Relaxed crystal structures

Pt4Si (P63/mmc), relaxed in r2SCAN:
{"group": "P6_3/mmc", "cell": {"a": 2.875, "c": 21.003}, "sites": [["Pt", "4f", "1/3", "2/3", 0.0544], ["Pt", "4f", "1/3", "2/3", 0.6664], ["Si", "2c", "1/3", "2/3", 0.25]]}

Pt4Si (P-421c), relaxed in r2SCAN:
{"group": "P-42_1c", "cell": {"a": 5.211, "c": 5.537}, "sites": [["Si", "2a", 0, 0, 0], ["Pt", "8e", 0.3796, 0.2279, 0.1521]]}

Pt4Si (Ccce), relaxed in r2SCAN:
{"group": "Ccce", "origin": 1, "cell": {"a": 5.368, "b": 10.84, "c": 5.417}, "sites": [["Si", "4a", 0, 0, 0], ["Pt", "16i", 0.3122, 0.131, 0.1849]]}

Pt4Si (Cmmm), relaxed in r2SCAN:
{"group": "Cmmm", "cell": {"a": 5.57, "b": 25.161, "c": 5.56}, "sites": [["Si", "2a", 0, 0, 0], ["Si", "4j", 0, 0.111, 0.5], ["Si", "4i", 0, 0.3889, 0], ["Pt", "16r", 0.2551, 0.0541, 0.255], ["Pt", "16r", 0.2499, 0.1676, 0.25], ["Pt", "4i", 0, 0.2503, 0], ["Pt", "4j", 0, 0.2496, 0.5]]}

Pt4Si (Cmmm), relaxed in r2SCAN:
{"group": "Cmmm", "cell": {"a": 3.954, "b": 29.542, "c": 3.95}, "sites": [["Si", "2a", 0, 0, 0], ["Si", "4j", 0, 0.4004, 0.5], ["Pt", "4i", 0, 0.4512, 0], ["Pt", "4i", 0, 0.3535, 0], ["Pt", "4i", 0, 0.217, 0], ["Pt", "4j", 0, 0.0487, 0.5], ["Pt", "4j", 0, 0.146, 0.5], ["Pt", "4j", 0, 0.2838, 0.5]]}

Pt4Si (I4/mmm), relaxed in r2SCAN:
{"group": "I4/mmm", "cell": {"a": 3.944, "c": 19.785}, "sites": [["Pt", "2a", 0, 0, 0], ["Pt", "2b", 0, 0, 0.5], ["Pt", "4d", 0, 0.5, 0.25], ["Pt", "8g", 0, 0.5, 0.1049], ["Si", "4e", 0, 0, 0.1753]]}

Pt4Si (C2/m), relaxed in r2SCAN:
{"group": "C2/m", "cell": {"a": 25.49, "b": 3.963, "c": 7.807, "beta": 98.82}, "sites": [["Si", "2a", 0, 0, 0], ["Si", "4i", 0.6111, 0, 0.3122], ["Si", "4i", 0.6111, 0, 0.7985], ["Pt", "4i", 0.5555, 0, 0.0276], ["Pt", "4i", 0.5522, 0, 0.526], ["Pt", "4i", 0.0541, 0, 0.2847], ["Pt", "4i", 0.0541, 0, 0.7692], ["Pt", "4i", 0.6668, 0, 0.0832], ["Pt", "4i", 0.669, 0, 0.5842], ["Pt", "4i", 0.1674, 0, 0.3334], ["Pt", "4i", 0.1673, 0, 0.8336], ["Pt", "4i", 0.2501, 0, 0.1237], ["Pt", "4i", 0.2506, 0, 0.6267]]}

Pt4Si (P4/mmm), relaxed in r2SCAN:
{"group": "P4/mmm", "cell": {"a": 3.945, "c": 19.766}, "sites": [["Si", "1a", 0, 0, 0], ["Si", "2h", 0.5, 0.5, 0.1489], ["Si", "1b", 0, 0, 0.5], ["Pt", "4i", 0, 0.5, 0.0728], ["Pt", "4i", 0, 0.5, 0.2183], ["Pt", "4i", 0, 0.5, 0.4275], ["Pt", "2g", 0, 0, 0.3234], ["Pt", "2h", 0.5, 0.5, 0.3233]]}

Pt4Si (Pmma), relaxed in r2SCAN:
{"group": "Pmma", "cell": {"a": 3.966, "b": 3.928, "c": 79.074}, "sites": [["Pt", "2e", 0.25, 0, 0.0136], ["Pt", "2e", 0.25, 0, 0.05], ["Pt", "2e", 0.25, 0, 0.0865], ["Pt", "2f", 0.25, 0.5, 0.9864], ["Pt", "2f", 0.25, 0.5, 0.9499], ["Pt", "2f", 0.25, 0.5, 0.9135], ["Pt", "2f", 0.25, 0.5, 0.1137], ["Pt", "2f", 0.25, 0.5, 0.1501], ["Pt", "2f", 0.25, 0.5, 0.1866], ["Pt", "2e", 0.25, 0, 0.8863], ["Pt", "2e", 0.25, 0, 0.8498], ["Pt", "2e", 0.25, 0, 0.8134], ["Pt", "2e", 0.25, 0, 0.2138], ["Pt", "2e", 0.25, 0, 0.2502], ["Pt", "2e", 0.25, 0, 0.2867], ["Pt", "2f", 0.25, 0.5, 0.7862], ["Pt", "2f", 0.25, 0.5, 0.7497], ["Pt", "2f", 0.25, 0.5, 0.7133], ["Pt", "2f", 0.25, 0.5, 0.3139], ["Pt", "2f", 0.25, 0.5, 0.3502], ["Pt", "2f", 0.25, 0.5, 0.3867], ["Pt", "2e", 0.25, 0, 0.6861], ["Pt", "2e", 0.25, 0, 0.6497], ["Pt", "2e", 0.25, 0, 0.6133], ["Pt", "2e", 0.25, 0, 0.413], ["Pt", "2f", 0.25, 0.5, 0.5869], ["Pt", "2f", 0.25, 0.5, 0.4379], ["Pt", "2e", 0.25, 0, 0.5621], ["Pt", "2e", 0.25, 0, 0.4628], ["Pt", "2f", 0.25, 0.5, 0.5374], ["Pt", "2f", 0.25, 0.5, 0.4875], ["Pt", "2e", 0.25, 0, 0.5124], ["Si", "2f", 0.25, 0.5, 0.0688], ["Si", "2e", 0.25, 0, 0.9687], ["Si", "2e", 0.25, 0, 0.1689], ["Si", "2f", 0.25, 0.5, 0.8686], ["Si", "2f", 0.25, 0.5, 0.269], ["Si", "2e", 0.25, 0, 0.7686], ["Si", "2e", 0.25, 0, 0.369], ["Si", "2f", 0.25, 0.5, 0.6685]]}

Pt4Si (P21/m), relaxed in r2SCAN:
{"group": "P2_1/m", "cell": {"a": 5.543, "b": 4.023, "c": 7.191, "beta": 100.86}, "sites": [["Pt", "2e", 0.0322, 0.25, 0.1424], ["Pt", "2e", 0.5381, 0.25, 0.1424], ["Si", "2e", 0.2841, 0.75, 0.1378], ["Pt", "2e", 0.0985, 0.75, 0.4105], ["Pt", "2e", 0.6095, 0.75, 0.4074]]}

Pt4Si (Pmma), relaxed in r2SCAN:
{"group": "Pmma", "cell": {"a": 3.961, "b": 3.933, "c": 39.533}, "sites": [["Pt", "2e", 0.25, 0, 0.0245], ["Pt", "2e", 0.25, 0, 0.127], ["Pt", "2e", 0.25, 0, 0.2], ["Pt", "2e", 0.25, 0, 0.2727], ["Pt", "2e", 0.25, 0, 0.5271], ["Pt", "2e", 0.25, 0, 0.6001], ["Pt", "2e", 0.25, 0, 0.6729], ["Pt", "2e", 0.25, 0, 0.9258], ["Pt", "2f", 0.25, 0.5, 0.0745], ["Pt", "2f", 0.25, 0.5, 0.3271], ["Pt", "2f", 0.25, 0.5, 0.4], ["Pt", "2f", 0.25, 0.5, 0.4728], ["Pt", "2f", 0.25, 0.5, 0.7273], ["Pt", "2f", 0.25, 0.5, 0.8001], ["Pt", "2f", 0.25, 0.5, 0.8729], ["Pt", "2f", 0.25, 0.5, 0.9752], ["Si", "2e", 0.25, 0, 0.3624], ["Si", "2e", 0.25, 0, 0.7625], ["Si", "2f", 0.25, 0.5, 0.1625], ["Si", "2f", 0.25, 0.5, 0.5625]]}
